Relaxed point defects in LiNbO3 (R-3)

Each is one defect in a periodic cell, named by the atoms that it adds and removes. Nearby atoms may have rearranged, and its site needn't be the most stable one. Unless it was free, the lattice is the bulk crystal's, which may come from another functional.

One interstitial O atom (Li16Nb16O49, charge +4), loosely relaxed in r2SCAN:
81
Lattice="-5.209 -9.0223 0 -10.4181 0 0 -5.209 -3.0074 -9.4789" pbc="T T T"
Nb -7.948 -4.659 -9.365
Nb -13.022 -4.51 -9.174
Nb -10.331 -9.04 -9.119
Nb -15.695 -8.925 -9.139
O -14.541 -10.348 -8.47
O -12.171 -9.117 -8.439
O -9.705 -7.416 -8.356
O -11.978 -5.917 -8.36
O -6.795 -5.784 -8.355
O -9.535 -4.655 -8.374
O -9.378 -10.412 -8.251
O -17.348 -9.204 -8.302
O -14.961 -7.393 -8.331
O -14.705 -4.735 -8.339
O -12.356 -2.925 -8.332
O -6.617 -2.804 -7.932
Li -13.024 -7.506 -7.375
Li -7.822 -7.46 -7.418
Li -10.562 -3.201 -7.448
Li -4.682 -3.151 -7.363
O -12.084 -10.888 -7.044
Li -10.368 -6.068 -6.759
Li -15.592 -6.029 -6.793
Li -18.141 -10.436 -6.732
Li -14.037 -10.423 -6.697
O -11.067 -10.717 -6.219
O -16.182 -10.585 -5.88
O -11.242 -4.33 -5.882
O -8.816 -3.116 -5.915
O -13.943 -8.782 -5.814
O -8.693 -8.848 -5.825
O -11.439 -7.712 -5.85
O -16.663 -7.601 -5.824
O -13.671 -6.127 -5.837
O -8.491 -6.095 -5.836
O -6.024 -4.326 -5.809
O -14.02 -3.174 -5.755
Nb -12.91 -4.58 -5.06
Nb -7.819 -4.478 -5.081
Nb -15.642 -8.986 -4.966
Nb -10.308 -8.862 -4.865
Nb -13.03 -7.549 -4.369
Nb -7.716 -7.446 -4.417
Nb -10.394 -2.975 -4.389
Nb -5.122 -3.223 -4.31
O -4.553 -1.486 -3.758
O -6.925 -3.183 -3.655
O -11.995 -8.952 -3.587
O -6.806 -8.898 -3.585
O -9.533 -7.644 -3.597
O -12.281 -5.951 -3.613
O -7.056 -5.907 -3.598
O -9.34 -4.382 -3.649
O -12.101 -3.199 -3.616
O -9.718 -1.409 -3.577
O -14.734 -7.715 -3.546
O -4.128 -4.513 -3.466
Li -2.509 -1.519 -2.878
Li -10.405 -5.915 -2.702
Li -7.79 -1.517 -2.726
Li -5.183 -6.085 -2.622
Li -7.82 -4.397 -2.111
Li -15.61 -8.998 -1.959
Li -13.012 -4.606 -2.028
Li -10.516 -9.008 -1.882
O -8.858 -5.993 -1.277
O -13.7 -9.104 -1.098
O -11.301 -7.31 -1.108
O -11.128 -4.563 -1.086
O -5.921 -4.613 -1.135
O -3.493 -2.867 -1.13
O -8.696 -2.788 -1.127
O -6.226 -1.619 -1.128
O -11.424 -1.547 -1.12
O -8.431 -9.022 -0.979
O -6.045 -7.348 -1.04
O -14.045 -6.13 -1.049
Nb -7.866 -7.282 -0.434
Nb -12.984 -7.544 -0.3
Nb -5.328 -3.064 -0.292
Nb -10.41 -2.948 -0.324

One interstitial O atom (Li16Nb16O49, charge -1, atomic moments summing to 0.9 μB), loosely relaxed in r2SCAN:
81
Lattice="-5.209 -9.0223 0 -10.4181 0 0 -5.209 -3.0074 -9.4789" pbc="T T T"
Nb -15.666 -9.019 -9.165
Nb -10.525 -8.989 -9.09
Nb -7.846 -4.568 -9.12
Nb -13.028 -4.443 -9.091
O -14.681 -10.447 -8.378
O -17.39 -9.149 -8.372
O -14.921 -7.449 -8.382
O -9.749 -7.405 -8.378
O -9.587 -4.704 -8.385
O -9.433 -10.378 -8.324
O -12.206 -9.328 -8.254
O -12.027 -5.851 -8.323
O -6.775 -5.924 -8.324
O -14.784 -4.693 -8.342
O -7.154 -2.967 -8.339
O -12.4 -2.837 -8.301
Li -13.042 -7.504 -7.464
Li -7.85 -7.521 -7.452
Li -10.412 -3.01 -7.426
Li -5.215 -3.007 -7.38
Li -18.213 -10.537 -6.781
Li -12.986 -10.532 -6.754
Li -15.638 -6.018 -6.797
Li -10.4 -6.01 -6.836
O -13.635 -6.183 -5.964
O -13.876 -8.89 -5.858
O -8.632 -8.765 -5.928
O -11.398 -7.68 -5.902
O -8.476 -6.065 -5.871
O -11.235 -4.32 -5.89
O -14.011 -3.128 -5.885
O -8.839 -3.094 -5.889
O -11.075 -10.654 -5.831
O -16.333 -10.598 -5.849
O -16.593 -7.601 -5.844
O -6.041 -4.325 -5.833
Nb -13.009 -4.574 -5.178
Nb -10.327 -9.064 -5.116
Nb -15.599 -9.027 -5.063
Nb -7.782 -4.458 -5.096
Nb -12.937 -7.577 -4.441
Nb -7.776 -7.475 -4.419
Nb -10.436 -3.035 -4.413
Nb -5.126 -3.036 -4.34
O -4.105 -4.642 -3.835
O -4.26 -1.383 -3.797
O -12.242 -5.978 -3.699
O -7.005 -3.084 -3.724
O -11.909 -8.954 -3.627
O -6.756 -8.871 -3.607
O -14.665 -7.736 -3.629
O -9.498 -7.697 -3.65
O -7.09 -5.888 -3.618
O -9.374 -4.401 -3.623
O -12.152 -3.246 -3.643
O -9.74 -1.436 -3.613
Li -5.113 -6.068 -2.754
Li -10.409 -6.024 -2.724
Li -7.858 -1.525 -2.683
Li -2.566 -1.446 -2.704
O -5.191 -3.169 -2.353
Li -12.979 -4.476 -2.081
Li -15.651 -9.012 -2.024
Li -10.493 -8.979 -2.017
Li -7.876 -4.575 -2.011
O -8.536 -9.148 -1.113
O -13.79 -9.047 -1.082
O -11.392 -7.285 -1.13
O -6.137 -7.336 -1.083
O -8.88 -6.173 -1.13
O -14.168 -6.068 -1.119
O -11.098 -4.571 -1.137
O -8.693 -2.759 -1.116
O -11.46 -1.608 -1.113
O -3.402 -2.92 -1.018
O -6.283 -1.424 -0.977
O -6.279 -4.631 -0.812
Nb -5.288 -2.999 -0.385
Nb -7.859 -7.564 -0.307
Nb -13.12 -7.446 -0.318
Nb -10.403 -2.98 -0.329

One interstitial O atom (Li16Nb16O49, charge +1, atomic moments summing to 0.9 μB), loosely relaxed in r2SCAN:
81
Lattice="-5.209 -9.0223 0 -10.4181 0 0 -5.209 -3.0074 -9.4789" pbc="T T T"
Nb -10.493 -8.923 -9.228
Nb -15.605 -9.001 -9.091
Nb -13.073 -4.527 -9.123
Nb -7.815 -4.509 -9.126
O -9.785 -10.878 -8.634
O -17.379 -9.278 -8.397
O -12.142 -9.214 -8.359
O -9.736 -7.393 -8.366
O -12.411 -2.878 -8.36
O -14.615 -10.43 -8.336
O -14.945 -7.441 -8.292
O -12.012 -5.88 -8.329
O -6.801 -5.906 -8.338
O -14.774 -4.75 -8.316
O -9.555 -4.679 -8.346
O -7.141 -2.92 -8.343
O -9.469 -10.06 -7.598
Li -13.015 -7.495 -7.372
Li -7.858 -7.506 -7.385
Li -10.393 -2.995 -7.376
Li -5.355 -3.295 -7.334
Li -13.025 -10.51 -6.755
Li -15.611 -6.069 -6.728
Li -10.409 -5.994 -6.743
Li -18.109 -10.585 -6.64
O -16.301 -10.607 -5.835
O -11.11 -10.592 -5.817
O -13.889 -8.827 -5.834
O -8.648 -8.783 -5.784
O -16.635 -7.619 -5.824
O -11.422 -7.613 -5.837
O -13.702 -6.105 -5.828
O -8.498 -6.082 -5.827
O -11.294 -4.311 -5.836
O -6.069 -4.329 -5.82
O -14.041 -3.13 -5.811
O -8.834 -3.107 -5.832
Nb -15.612 -9.018 -5.047
Nb -10.395 -8.994 -5.039
Nb -13.005 -4.522 -5.033
Nb -7.802 -4.5 -5.047
Nb -13.014 -7.521 -4.379
Nb -7.792 -7.506 -4.351
Nb -10.404 -3.004 -4.365
Nb -5.184 -3.003 -4.351
O -11.973 -8.911 -3.599
O -6.764 -8.91 -3.582
O -14.731 -7.709 -3.586
O -9.525 -7.697 -3.578
O -12.328 -5.934 -3.574
O -7.108 -5.9 -3.586
O -9.378 -4.397 -3.581
O -4.18 -4.409 -3.559
O -12.129 -3.201 -3.583
O -6.918 -3.177 -3.59
O -9.714 -1.414 -3.588
O -4.484 -1.411 -3.584
Li -10.398 -6.027 -2.675
Li -5.229 -6.04 -2.741
Li -7.808 -1.482 -2.685
Li -2.577 -1.491 -2.687
Li -10.359 -9.073 -2.075
Li -15.628 -9.019 -2.058
Li -13.023 -4.507 -2.026
Li -7.845 -4.506 -2.044
O -11.236 -7.367 -1.199
O -6.169 -7.276 -1.192
O -13.705 -9.139 -1.147
O -8.514 -9.12 -1.117
O -8.874 -6.104 -1.073
O -11.132 -4.609 -1.072
O -5.933 -4.582 -1.072
O -8.705 -2.83 -1.073
O -3.494 -2.806 -1.103
O -11.451 -1.606 -1.098
O -6.246 -1.584 -1.09
O -14.045 -6.175 -1.008
Nb -12.886 -7.578 -0.416
Nb -7.836 -7.532 -0.339
Nb -10.447 -3.01 -0.315
Nb -5.198 -2.938 -0.295

One interstitial O atom (Li16Nb16O49, charge +3, atomic moments summing to 0.9 μB), loosely relaxed in r2SCAN:
81
Lattice="-5.209 -9.0223 0 -10.4181 0 0 -5.209 -3.0074 -9.4789" pbc="T T T"
Nb -10.64 -8.828 -9.359
Nb -7.855 -4.569 -9.185
Nb -15.672 -9.034 -9.086
Nb -13.156 -4.517 -9.091
O -9.882 -10.824 -8.409
O -14.675 -10.472 -8.356
O -12.216 -9.239 -8.384
O -9.797 -7.476 -8.364
O -6.85 -5.935 -8.359
O -9.607 -4.727 -8.354
O -7.249 -2.969 -8.375
O -17.451 -9.286 -8.346
O -14.994 -7.477 -8.3
O -12.064 -5.882 -8.339
O -14.842 -4.8 -8.294
O -12.48 -2.894 -8.3
Li -5.542 -3.438 -7.543
Li -13.012 -7.52 -7.39
Li -7.866 -7.53 -7.423
Li -10.395 -3.054 -7.39
O -9.762 -10.161 -7.212
Li -13.229 -10.469 -6.929
Li -15.519 -6.083 -6.751
Li -10.343 -6.026 -6.751
Li -18.016 -10.612 -6.635
O -10.762 -10.435 -6.336
O -8.819 -3.052 -5.868
O -16.269 -10.613 -5.813
O -13.831 -8.856 -5.831
O -16.526 -7.574 -5.798
O -11.338 -7.632 -5.795
O -13.642 -6.145 -5.824
O -8.39 -6.013 -5.828
O -11.203 -4.336 -5.845
O -5.993 -4.208 -5.843
O -8.557 -8.71 -5.746
O -13.95 -3.169 -5.75
Nb -7.767 -4.388 -5.069
Nb -15.544 -9.047 -5.029
Nb -12.879 -4.586 -5.042
Nb -10.185 -8.751 -4.785
Nb -12.962 -7.553 -4.384
Nb -7.574 -7.39 -4.392
Nb -10.375 -2.984 -4.353
Nb -5.057 -3.137 -4.343
O -6.853 -3.06 -3.689
O -4.461 -1.419 -3.734
O -11.903 -8.939 -3.584
O -6.706 -8.865 -3.583
O -14.666 -7.736 -3.577
O -12.281 -5.954 -3.577
O -6.963 -5.806 -3.594
O -9.285 -4.358 -3.597
O -12.08 -3.236 -3.577
O -9.686 -1.402 -3.571
O -9.403 -7.535 -3.545
O -4.134 -4.48 -3.484
Li -5.12 -6.112 -2.764
Li -7.765 -1.495 -2.688
Li -2.552 -1.462 -2.717
Li -10.392 -5.938 -2.626
Li -15.642 -9.043 -2.018
Li -13.035 -4.517 -2
Li -7.908 -4.513 -2.035
Li -10.493 -9.062 -1.888
O -8.587 -9.153 -1.168
O -11.35 -7.386 -1.154
O -6.198 -7.336 -1.174
O -8.935 -6.134 -1.077
O -11.168 -4.651 -1.083
O -6.06 -4.521 -1.122
O -8.748 -2.831 -1.071
O -3.589 -2.826 -1.132
O -11.503 -1.653 -1.12
O -6.314 -1.544 -1.094
O -13.819 -9.131 -1.047
O -14.15 -6.191 -1.001
Nb -7.906 -7.581 -0.368
Nb -12.99 -7.562 -0.335
Nb -10.478 -3.053 -0.328
Nb -5.284 -2.872 -0.281

One interstitial O atom (Li38Nb38O115), loosely relaxed in r2SCAN:
191
Lattice="-5.209 12.0298 -4.7394 7.8136 10.526 4.7394 13.0226 -1.5037 -4.7394" pbc="T T T"
O 5.911 10.587 -8.354
O 8.827 12.166 -8.369
O 8.68 8.83 -8.348
Li 7.808 10.542 -7.425
Li 7.797 7.525 -6.78
Li 5.212 12.02 -6.776
Li 10.41 12.039 -6.78
O 4.498 7.444 -5.854
O 9.703 7.466 -5.855
O 1.717 9.217 -5.856
O 12.137 9.225 -5.852
O 4.175 10.426 -5.855
O 9.376 10.443 -5.853
O 1.906 11.95 -5.854
O 12.319 11.955 -5.854
O 4.329 13.729 -5.852
O 9.528 13.733 -5.867
O 6.774 14.939 -5.858
O 11.99 14.938 -5.862
O 9.706 16.462 -5.868
O 9.482 4.772 -5.845
O 6.761 5.922 -5.848
O 11.976 5.931 -5.841
O 6.925 9.22 -5.849
O 7.108 11.947 -5.848
O 11.6 3.114 -5.448
Nb 7.774 4.522 -5.053
Nb -0.004 9.022 -5.07
Nb 5.201 9.029 -5.07
Nb 10.409 9.047 -5.074
Nb 2.608 13.536 -5.071
Nb 7.806 13.538 -5.08
Nb 13.016 13.543 -5.072
Nb 10.406 18.05 -5.084
Nb 13.002 4.594 -4.992
Nb 13.039 1.5 -4.475
Nb 5.19 6.026 -4.394
Nb 10.361 6.054 -4.367
Nb -2.615 10.51 -4.385
Nb 2.597 10.531 -4.395
Nb 7.8 10.539 -4.39
Nb 13.014 10.537 -4.395
Nb 5.204 15.043 -4.391
Nb 10.41 15.044 -4.408
Nb 13.009 19.547 -4.405
O 8.837 0.111 -3.601
O 11.346 1.192 -3.571
O 8.513 3.096 -3.616
O 13.671 3.094 -3.642
O 6.214 4.625 -3.601
O 3.465 5.83 -3.623
O 8.651 5.846 -3.581
O 13.879 5.847 -3.629
O 0.691 7.6 -3.614
O 5.889 7.612 -3.608
O 11.088 7.645 -3.609
O -1.58 9.116 -3.607
O 3.621 9.135 -3.612
O 8.828 9.145 -3.609
O 14.04 9.139 -3.612
O 0.873 10.338 -3.612
O 6.076 10.344 -3.608
O 11.289 10.359 -3.614
O -1.917 12.092 -3.584
O 3.295 12.117 -3.611
O 8.503 12.128 -3.616
O 13.709 12.126 -3.61
O 1.035 13.645 -3.604
O 6.232 13.644 -3.616
O 11.437 13.651 -3.617
O -1.709 14.835 -3.601
O 3.482 14.85 -3.609
O 8.687 14.854 -3.624
O 13.896 14.855 -3.613
O 5.901 16.632 -3.607
O 11.106 16.631 -3.625
O 16.315 16.627 -3.608
O 14.04 18.147 -3.622
O 8.834 18.154 -3.617
O 11.285 19.36 -3.621
O 11.425 4.754 -3.499
Li 5.203 3.006 -2.678
Li 10.44 2.997 -2.69
Li 15.607 3.005 -2.7
Li -2.609 7.532 -2.661
Li 2.594 7.526 -2.688
Li 7.792 7.54 -2.675
Li 13 7.537 -2.681
Li -0.002 12.035 -2.681
Li 5.202 12.038 -2.687
Li 10.408 12.04 -2.691
Li 15.597 12.021 -2.686
Li 2.603 16.545 -2.682
Li 7.809 16.545 -2.69
Li 13.01 16.548 -2.686
Li 10.414 21.054 -2.684
Li 2.588 4.536 -2.051
Li 7.808 13.537 -2.054
Li 17.979 13.562 -2.086
Li 10.411 18.053 -2.052
Li 5.214 -0.009 -2.045
Li 7.808 4.516 -2.036
Li 12.986 4.523 -2.003
Li -0.007 9.035 -2.045
Li 5.199 9.033 -2.043
Li 10.407 9.033 -2.043
Li 15.631 9.027 -2.04
Li 2.602 13.541 -2.042
Li 13.015 13.539 -2.044
Li 5.205 18.046 -2.038
Li -0.007 18.051 -2.044
O -0.194 4.393 -1.47
O 4.367 1.673 -1.102
O 1.678 2.857 -1.131
O 6.792 2.91 -1.11
O 4.511 4.428 -1.11
O 9.709 4.433 -1.102
O 6.928 6.21 -1.111
O 12.135 6.219 -1.1
O 17.337 6.211 -1.13
O 1.723 6.264 -1.1
O 4.181 7.421 -1.113
O 9.382 7.418 -1.11
O 14.587 7.419 -1.121
O 7.106 8.94 -1.115
O 12.314 8.94 -1.112
O 17.549 8.949 -1.107
O 1.9 8.959 -1.126
O 4.319 10.727 -1.119
O 9.531 10.717 -1.123
O 14.737 10.715 -1.113
O 1.568 11.939 -1.115
O 6.782 11.929 -1.118
O 11.991 11.921 -1.121
O 17.166 11.899 -1.116
O 9.719 13.447 -1.137
O 4.506 13.455 -1.121
O 14.922 13.456 -1.115
O 1.718 15.234 -1.116
O 6.929 15.228 -1.124
O 12.147 15.237 -1.124
O 4.177 16.438 -1.111
O 9.388 16.444 -1.14
O 1.901 17.96 -1.116
O 7.115 17.958 -1.115
O 4.323 19.732 -1.107
O 6.781 20.944 -1.108
Nb 10.413 15.041 -0.367
Nb 2.646 1.473 -0.319
Nb 5.21 6.013 -0.328
Nb 10.408 6.021 -0.324
Nb 2.593 10.538 -0.333
Nb 7.809 10.53 -0.339
Nb 13.018 10.525 -0.33
Nb 18.235 10.544 -0.307
Nb 5.209 15.039 -0.336
Nb 2.594 19.549 -0.331
Nb 2.616 7.519 0.324
Nb 7.808 7.526 0.349
Nb 13.013 7.522 0.35
Nb 5.196 12.029 0.337
Nb 10.423 12.034 0.333
Nb 15.622 12.03 0.348
Nb 2.596 16.548 0.344
Nb 7.814 16.54 0.338
Nb 5.217 3.01 0.352
O 5.908 4.607 1.13
O 3.625 6.126 1.127
O 8.833 6.128 1.133
O 6.083 7.333 1.129
O 11.291 7.334 1.138
O 3.294 9.118 1.116
O 8.508 9.114 1.124
O 13.715 9.112 1.13
O 6.233 10.641 1.125
O 11.44 10.638 1.129
O 3.476 11.848 1.127
O 8.693 11.837 1.115
O 13.895 11.842 1.126
O 5.889 13.62 1.119
O 11.127 13.619 1.1
O 3.619 15.145 1.133
O 8.868 15.132 1.07
O 6.094 16.343 1.126
Li 7.795 13.441 1.905
Li 5.202 9.032 2.05
Li 10.412 9.026 2.061
Li 7.815 10.532 2.695
O 6.784 8.916 3.615
O 9.724 10.425 3.636
O 6.915 12.29 3.569

One interstitial O atom (Li16Nb16O49, charge +4), loosely relaxed in HSE06:
81
Lattice="-5.209 -9.0223 0 -10.4181 0 0 -5.209 -3.0074 -9.4789" pbc="T T T"
Nb -7.959 -4.691 -9.409
Nb -13.027 -4.508 -9.194
Nb -10.337 -9.048 -9.139
Nb -15.705 -8.919 -9.149
O -14.531 -10.308 -8.475
O -12.149 -9.155 -8.439
O -9.725 -7.426 -8.371
O -11.993 -5.912 -8.369
O -6.804 -5.769 -8.374
O -9.531 -4.682 -8.401
O -9.39 -10.404 -8.262
O -17.346 -9.209 -8.31
O -14.99 -7.391 -8.337
O -14.7 -4.743 -8.349
O -12.382 -2.937 -8.331
O -6.588 -2.803 -7.871
Li -10.571 -3.23 -7.469
Li -13.022 -7.518 -7.388
Li -7.829 -7.455 -7.433
Li -4.621 -3.169 -7.364
O -12.031 -10.896 -7.035
Li -10.364 -6.072 -6.751
Li -15.589 -6.027 -6.783
Li -18.143 -10.416 -6.716
Li -14.056 -10.417 -6.701
O -11.062 -10.694 -6.231
O -16.167 -10.576 -5.877
O -11.25 -4.324 -5.88
O -8.81 -3.114 -5.905
O -13.947 -8.783 -5.807
O -8.7 -8.821 -5.802
O -11.434 -7.725 -5.827
O -16.651 -7.606 -5.815
O -13.651 -6.132 -5.834
O -8.473 -6.079 -5.832
O -6.034 -4.303 -5.797
O -14.031 -3.205 -5.737
Nb -12.902 -4.593 -5.052
Nb -7.824 -4.467 -5.066
Nb -15.633 -8.987 -4.953
Nb -10.293 -8.83 -4.819
Nb -13.022 -7.55 -4.387
Nb -7.699 -7.433 -4.444
Nb -10.394 -2.973 -4.417
Nb -5.123 -3.253 -4.309
O -4.586 -1.494 -3.806
O -9.338 -4.361 -3.667
O -6.914 -3.205 -3.652
O -11.99 -8.932 -3.584
O -6.797 -8.878 -3.601
O -14.718 -7.727 -3.562
O -9.507 -7.633 -3.583
O -12.288 -5.956 -3.623
O -7.064 -5.905 -3.614
O -12.086 -3.216 -3.641
O -9.736 -1.413 -3.593
O -4.117 -4.521 -3.475
Li -2.493 -1.52 -2.931
Li -10.406 -5.899 -2.708
Li -7.789 -1.515 -2.74
Li -5.181 -6.096 -2.631
Li -7.83 -4.387 -2.103
Li -13.011 -4.624 -2.024
Li -15.617 -8.999 -1.943
Li -10.539 -9.003 -1.835
O -8.871 -5.983 -1.263
O -13.693 -9.098 -1.084
O -11.318 -7.302 -1.082
O -11.123 -4.557 -1.077
O -5.923 -4.609 -1.123
O -3.522 -2.879 -1.148
O -8.718 -2.776 -1.119
O -11.434 -1.569 -1.123
O -6.239 -1.634 -1.114
O -6.06 -7.324 -1.048
O -14.048 -6.153 -1.042
O -8.402 -9.008 -0.913
Nb -7.866 -7.246 -0.429
Nb -12.99 -7.545 -0.278
Nb -5.348 -3.074 -0.272
Nb -10.418 -2.946 -0.309

One interstitial O atom (Li16Nb16O49, charge +3, atomic moments summing to 0.9 μB), loosely relaxed in HSE06:
81
Lattice="-5.209 -9.0223 0 -10.4181 0 0 -5.209 -3.0074 -9.4789" pbc="T T T"
Nb -10.66 -8.825 -9.389
Nb -7.863 -4.565 -9.206
Nb -15.673 -9.033 -9.107
Nb -13.16 -4.515 -9.103
O -9.895 -10.798 -8.377
O -14.675 -10.455 -8.365
O -17.44 -9.294 -8.358
O -12.22 -9.237 -8.407
O -9.824 -7.478 -8.39
O -6.853 -5.909 -8.365
O -9.596 -4.735 -8.355
O -7.267 -2.967 -8.396
O -15.014 -7.479 -8.314
O -12.063 -5.86 -8.345
O -14.836 -4.804 -8.299
O -12.5 -2.897 -8.305
Li -5.562 -3.453 -7.559
Li -13.011 -7.518 -7.406
Li -7.872 -7.53 -7.445
Li -10.39 -3.054 -7.398
O -9.755 -10.173 -7.191
Li -13.251 -10.465 -6.93
Li -15.504 -6.087 -6.74
Li -10.336 -6.029 -6.732
Li -17.991 -10.616 -6.613
O -10.747 -10.425 -6.351
O -8.814 -3.068 -5.859
O -16.246 -10.603 -5.803
O -13.835 -8.848 -5.823
O -11.331 -7.654 -5.782
O -16.516 -7.583 -5.787
O -13.609 -6.141 -5.821
O -8.369 -6.008 -5.82
O -11.211 -4.324 -5.837
O -5.999 -4.186 -5.839
O -8.564 -8.689 -5.738
O -13.951 -3.191 -5.727
Nb -7.761 -4.392 -5.056
Nb -15.532 -9.04 -5.008
Nb -12.871 -4.588 -5.023
Nb -10.18 -8.755 -4.766
Nb -12.951 -7.559 -4.398
Nb -7.566 -7.389 -4.413
Nb -10.364 -2.986 -4.372
Nb -5.052 -3.158 -4.347
O -4.483 -1.431 -3.77
O -6.837 -3.087 -3.689
O -11.894 -8.921 -3.579
O -6.694 -8.846 -3.591
O -14.643 -7.751 -3.587
O -9.39 -7.539 -3.552
O -12.289 -5.967 -3.585
O -6.97 -5.812 -3.614
O -9.274 -4.341 -3.607
O -12.055 -3.248 -3.59
O -9.693 -1.408 -3.581
O -4.123 -4.485 -3.486
Li -5.112 -6.128 -2.792
Li -7.754 -1.502 -2.702
Li -2.551 -1.459 -2.733
Li -10.391 -5.933 -2.636
Li -15.64 -9.042 -2.005
Li -13.041 -4.521 -1.984
Li -7.921 -4.507 -2.027
Li -10.5 -9.061 -1.863
O -8.578 -9.148 -1.163
O -6.226 -7.317 -1.182
O -11.365 -7.379 -1.139
O -8.949 -6.151 -1.074
O -11.159 -4.645 -1.077
O -6.073 -4.502 -1.119
O -8.77 -2.816 -1.057
O -3.609 -2.811 -1.123
O -11.51 -1.666 -1.109
O -6.319 -1.552 -1.077
O -13.802 -9.129 -1.038
O -14.17 -6.222 -0.967
Nb -7.911 -7.576 -0.361
Nb -12.992 -7.568 -0.313
Nb -10.487 -3.054 -0.308
Nb -5.288 -2.869 -0.258

One interstitial O atom (Li16Nb16O49, charge +2), loosely relaxed in HSE06:
81
Lattice="-5.209 -9.0223 0 -10.4181 0 0 -5.209 -3.0074 -9.4789" pbc="T T T"
Nb -10.581 -8.951 -9.153
Nb -7.877 -4.561 -9.19
Nb -15.683 -9.041 -9.106
Nb -13.117 -4.548 -9.126
O -9.876 -10.82 -8.443
O -14.681 -10.453 -8.36
O -17.44 -9.311 -8.356
O -12.254 -9.221 -8.358
O -6.85 -5.907 -8.365
O -9.597 -4.744 -8.373
O -7.265 -2.963 -8.387
O -15.028 -7.484 -8.307
O -9.79 -7.439 -8.347
O -12.048 -5.889 -8.343
O -14.808 -4.812 -8.323
O -12.465 -2.927 -8.336
Li -5.499 -3.403 -7.566
Li -13.051 -7.5 -7.401
Li -7.861 -7.507 -7.423
Li -10.381 -3.054 -7.415
O -9.737 -10.097 -7.232
Li -13.149 -10.456 -6.891
Li -10.348 -6.003 -6.758
Li -18.053 -10.615 -6.667
Li -15.54 -6.067 -6.742
O -10.747 -10.452 -6.266
O -6.012 -4.218 -5.887
O -8.816 -3.065 -5.859
O -16.278 -10.589 -5.806
O -13.864 -8.828 -5.814
O -8.57 -8.657 -5.753
O -16.546 -7.569 -5.773
O -11.357 -7.61 -5.798
O -13.633 -6.131 -5.815
O -8.383 -5.999 -5.811
O -11.211 -4.326 -5.831
O -13.913 -3.184 -5.799
Nb -7.744 -4.387 -5.061
Nb -15.57 -9.03 -5.01
Nb -12.885 -4.575 -5.026
Nb -10.223 -8.775 -4.86
Nb -5.04 -3.066 -4.456
Nb -12.985 -7.548 -4.386
Nb -7.621 -7.382 -4.383
Nb -10.361 -2.986 -4.38
O -6.813 -3.053 -3.745
O -4.466 -1.396 -3.743
O -11.912 -8.925 -3.618
O -6.714 -8.833 -3.579
O -14.669 -7.727 -3.571
O -9.427 -7.566 -3.577
O -12.311 -5.957 -3.576
O -7.003 -5.797 -3.597
O -4.138 -4.404 -3.558
O -9.277 -4.326 -3.6
O -12.058 -3.241 -3.595
O -9.704 -1.4 -3.589
Li -5.158 -6.04 -2.66
Li -7.754 -1.515 -2.709
Li -2.568 -1.465 -2.72
Li -10.398 -5.951 -2.636
Li -15.644 -9.031 -1.999
Li -7.884 -4.564 -1.982
Li -13.04 -4.519 -1.99
Li -10.487 -9.105 -1.909
O -8.571 -9.144 -1.156
O -13.769 -9.155 -1.079
O -11.358 -7.389 -1.146
O -6.223 -7.309 -1.123
O -8.949 -6.147 -1.075
O -11.165 -4.643 -1.071
O -8.762 -2.853 -1.068
O -3.581 -2.829 -1.123
O -11.499 -1.659 -1.108
O -6.307 -1.632 -1.094
O -14.148 -6.219 -0.951
O -5.991 -4.628 -1.03
Nb -12.996 -7.589 -0.334
Nb -7.911 -7.569 -0.349
Nb -10.483 -3.045 -0.311
Nb -5.269 -2.981 -0.289

One interstitial O atom (Li16Nb16O49, charge +1, atomic moments summing to 0.9 μB), loosely relaxed in HSE06:
81
Lattice="-5.209 -9.0223 0 -10.4181 0 0 -5.209 -3.0074 -9.4789" pbc="T T T"
Nb -10.477 -8.9 -9.271
Nb -15.567 -8.992 -9.111
Nb -13.083 -4.521 -9.14
Nb -7.809 -4.499 -9.149
O -9.87 -10.898 -8.612
O -17.318 -9.284 -8.421
O -12.094 -9.237 -8.366
O -9.761 -7.374 -8.37
O -9.539 -4.662 -8.357
O -12.429 -2.871 -8.368
O -14.588 -10.405 -8.337
O -14.944 -7.431 -8.301
O -6.8 -5.885 -8.347
O -12.017 -5.845 -8.334
O -14.764 -4.75 -8.319
O -7.14 -2.927 -8.349
O -9.386 -10.04 -7.74
Li -13.002 -7.492 -7.368
Li -7.863 -7.483 -7.384
Li -10.363 -2.987 -7.366
Li -5.385 -3.352 -7.305
Li -13.015 -10.515 -6.723
Li -15.609 -6.089 -6.698
Li -10.419 -6.011 -6.709
Li -18.102 -10.604 -6.605
O -16.297 -10.614 -5.824
O -11.115 -10.606 -5.774
O -13.904 -8.823 -5.826
O -8.682 -8.786 -5.772
O -16.65 -7.646 -5.825
O -11.441 -7.633 -5.821
O -13.693 -6.101 -5.817
O -8.5 -6.09 -5.821
O -11.315 -4.303 -5.814
O -6.09 -4.331 -5.799
O -14.06 -3.14 -5.796
O -8.844 -3.128 -5.813
Nb -15.617 -9.024 -5.046
Nb -10.418 -9.01 -5.027
Nb -13.023 -4.515 -5.02
Nb -7.815 -4.519 -5.035
Nb -13.016 -7.515 -4.386
Nb -7.81 -7.528 -4.364
Nb -10.412 -3.013 -4.371
Nb -5.207 -3.001 -4.344
O -11.98 -8.892 -3.603
O -6.768 -8.908 -3.599
O -14.735 -7.72 -3.608
O -9.52 -7.716 -3.58
O -12.356 -5.939 -3.575
O -7.133 -5.92 -3.61
O -9.385 -4.396 -3.588
O -4.183 -4.403 -3.574
O -12.13 -3.209 -3.59
O -6.922 -3.203 -3.583
O -9.73 -1.425 -3.604
O -4.512 -1.417 -3.58
Li -5.257 -6.056 -2.826
Li -10.392 -6.033 -2.704
Li -7.807 -1.474 -2.701
Li -2.586 -1.497 -2.705
Li -10.337 -9.061 -2.075
Li -15.619 -9.014 -2.069
Li -13.017 -4.497 -2.03
Li -7.85 -4.494 -2.048
O -11.207 -7.363 -1.203
O -6.181 -7.24 -1.213
O -13.678 -9.122 -1.135
O -8.485 -9.098 -1.101
O -8.847 -6.103 -1.058
O -11.107 -4.596 -1.066
O -5.92 -4.552 -1.068
O -8.723 -2.806 -1.061
O -3.508 -2.786 -1.094
O -11.452 -1.615 -1.088
O -6.247 -1.586 -1.079
O -14.027 -6.21 -0.96
Nb -12.829 -7.581 -0.4
Nb -7.808 -7.521 -0.317
Nb -10.453 -3.007 -0.293
Nb -5.197 -2.915 -0.267
